Relaxed crystal structures

LaSmSiO5 (I4/mmm), relaxed in r2SCAN:
{"group": "I4/mmm", "cell": {"a": 5.378, "c": 14.05}, "sites": [["La", "4d", 0, 0.5, 0.25], ["Sm", "4c", 0, 0.5, 0], ["Si", "4e", 0, 0, 0.1288], ["O", "4e", 0, 0, 0.2468], ["O", "16m", 0.2242, 0.2242, 0.1063]]}

LaSmSiO5 (P21/c), relaxed in r2SCAN:
{"group": "P2_1/c", "cell": {"a": 9.399, "b": 7.198, "c": 6.957, "beta": 108.83}, "sites": [["La", "4e", 0.1147, 0.1424, 0.4074], ["Sm", "4e", 0.5239, 0.6238, 0.2325], ["Si", "4e", 0.2077, 0.5867, 0.4572], ["O", "4e", 0.2123, 0.4353, 0.6374], ["O", "4e", 0.142, 0.4601, 0.2536], ["O", "4e", 0.3859, 0.6385, 0.5077], ["O", "4e", 0.0972, 0.7608, 0.4393], ["O", "4e", 0.3891, 0.3775, 0.0493]]}

LaSmSiO5 (C2/c), relaxed in r2SCAN:
{"group": "C2/c", "cell": {"a": 14.791, "b": 6.879, "c": 10.938, "beta": 122.08}, "sites": [["La", "8f", 0.5383, 0.7523, 0.4623], ["Sm", "8f", 0.1421, 0.3665, 0.8302], ["Si", "8f", 0.318, 0.5867, 0.1857], ["O", "8f", 0.4077, 0.4791, 0.3359], ["O", "8f", 0.3767, 0.7884, 0.1837], ["O", "8f", 0.2072, 0.6292, 0.1762], ["O", "8f", 0.2994, 0.4434, 0.0545], ["O", "8f", 0.0184, 0.4063, 0.8947]]}

LaSmSiO5 (C2/m), relaxed in r2SCAN:
{"group": "C2/m", "cell": {"a": 13.235, "b": 5.294, "c": 6.904, "beta": 114.15}, "sites": [["Sm", "4i", 0.1603, 0, 0.1089], ["La", "4i", 0.5177, 0, 0.2734], ["Si", "4i", 0.1744, 0, 0.6579], ["O", "4i", 0.1052, 0, 0.4032], ["O", "4i", 0.3063, 0, 0.721], ["O", "8j", 0.1515, 0.2456, 0.779], ["O", "4g", 0, 0.2428, 0]]}

LaSmSiO5 (P-1), relaxed in r2SCAN:
{"group": "P-1", "cell": {"a": 6.91, "b": 5.314, "c": 7.219, "alpha": 95.84, "beta": 114.36, "gamma": 68.37}, "sites": [["La", "2i", 0.3298, 0.8807, 0.1453], ["Sm", "2i", 0.0244, 0.559, 0.2645], ["Si", "2i", 0.3303, 0.7872, 0.6455], ["O", "2i", 0.2009, 0.9106, 0.4116], ["O", "2i", 0.6056, 0.6717, 0.7178], ["O", "2i", 0.29, 0.0207, 0.8073], ["O", "2i", 0.2487, 0.5367, 0.656], ["O", "2i", -0.0209, 0.2601, 0.0178]]}

LaSmSiO5 (P212121), relaxed in r2SCAN:
{"group": "P2_12_12_1", "cell": {"a": 10.324, "b": 4.171, "c": 10.488}, "sites": [["Sm", "4a", 0.0889, 0.2602, 0.4676], ["La", "4a", 0.1394, 0.2356, 0.8163], ["Si", "4a", 0.1927, 0.3304, 0.1188], ["O", "4a", 0.4813, 0.2541, 0.3476], ["O", "4a", 0.2108, 0.2405, 0.2707], ["O", "4a", 0.2967, 0.2269, 0.0038], ["O", "4a", 0.5471, 0.2331, 0.9351], ["O", "4a", 0.2686, 0.2883, 0.6175]]}

LaSmSiO5 (P21/c), relaxed in r2SCAN:
{"group": "P2_1/c", "cell": {"a": 9.107, "b": 7.716, "c": 6.818, "beta": 108.95}, "sites": [["Sm", "4e", 0.107, 0.1672, 0.405], ["La", "4e", 0.5071, 0.6275, 0.2306], ["Si", "4e", 0.1953, 0.5669, 0.4566], ["O", "4e", 0.2053, 0.4171, 0.6318], ["O", "4e", 0.1226, 0.4622, 0.2366], ["O", "4e", 0.3764, 0.6252, 0.5047], ["O", "4e", 0.0855, 0.7293, 0.453], ["O", "4e", 0.3834, 0.3726, 0.0477]]}

LaSmSiO5 (C2/c), relaxed in r2SCAN:
{"group": "C2/c", "cell": {"a": 18.492, "b": 7.361, "c": 6.935, "beta": 108.48}, "sites": [["La", "8f", 0.809, 0.8991, 0.4043], ["Sm", "4e", 0, 0.3584, 0.25], ["Sm", "4e", 0, 0.8845, 0.25], ["Si", "8f", 0.8524, 0.3319, 0.4599], ["O", "8f", 0.8589, 0.1762, 0.6334], ["O", "8f", 0.8238, 0.2157, 0.2484], ["O", "8f", 0.9407, 0.3997, 0.5118], ["O", "8f", 0.7935, 0.4959, 0.4444], ["O", "8f", 0.9479, 0.1257, 0.0412]]}

Sm2SiO5 (C2/c), relaxed in r2SCAN:
{"group": "C2/c", "cell": {"a": 14.667, "b": 6.82, "c": 10.667, "beta": 122.22}, "sites": [["Sm", "8f", 0.5371, 0.7532, 0.462], ["Sm", "8f", 0.1417, 0.3688, 0.8308], ["Si", "8f", 0.3199, 0.59, 0.1885], ["O", "8f", 0.4091, 0.488, 0.3466], ["O", "8f", 0.3827, 0.788, 0.1864], ["O", "8f", 0.2061, 0.6401, 0.1707], ["O", "8f", 0.3026, 0.4433, 0.0564], ["O", "8f", 0.019, 0.4051, 0.899]]}

LaSmSiO5 (P21/c), relaxed in r2SCAN+rVV10:
{"group": "P2_1/c", "cell": {"a": 9.362, "b": 7.162, "c": 6.941, "beta": 108.7}, "sites": [["La", "4e", 0.1144, 0.1424, 0.4075], ["Sm", "4e", 0.5241, 0.6232, 0.2333], ["Si", "4e", 0.2081, 0.5881, 0.4568], ["O", "4e", 0.2118, 0.4369, 0.6376], ["O", "4e", 0.1429, 0.4604, 0.2535], ["O", "4e", 0.3869, 0.6393, 0.5072], ["O", "4e", 0.0977, 0.7635, 0.438], ["O", "4e", 0.3884, 0.3776, 0.049]]}

LaSmSiO5 (C2/c), relaxed in r2SCAN+rVV10:
{"group": "C2/c", "cell": {"a": 14.717, "b": 6.836, "c": 10.884, "beta": 121.96}, "sites": [["La", "8f", 0.538, 0.7516, 0.4612], ["Sm", "8f", 0.1417, 0.3634, 0.829], ["Si", "8f", 0.318, 0.5864, 0.1834], ["O", "8f", 0.4074, 0.4737, 0.3322], ["O", "8f", 0.3774, 0.7904, 0.1854], ["O", "8f", 0.2065, 0.6256, 0.1736], ["O", "8f", 0.301, 0.4466, 0.0503], ["O", "8f", 0.0191, 0.4059, 0.8955]]}
